Relaxed crystal structures

CuBi3 (R-3m), relaxed in r2SCAN+rVV10:
{"group": "R-3m", "cell": {"a": 4.261, "c": 20.616}, "sites": [["Cu", "3a", 0, 0, 0], ["Bi", "3b", 0, 0, 0.5], ["Bi", "6c", 0, 0, 0.2684]]}

AgBi3 (R-3m), relaxed in r2SCAN+rVV10:
{"group": "R-3m", "cell": {"a": 4.429, "c": 20.625}, "sites": [["Ag", "3a", 0, 0, 0], ["Bi", "3b", 0, 0, 0.5], ["Bi", "6c", 0, 0, 0.2625]]}

AuSb3 (R-3m), relaxed in r2SCAN+rVV10:
{"group": "R-3m", "cell": {"a": 4.166, "c": 20.38}, "sites": [["Au", "3a", 0, 0, 0], ["Sb", "3b", 0, 0, 0.5], ["Sb", "6c", 0, 0, 0.259]]}
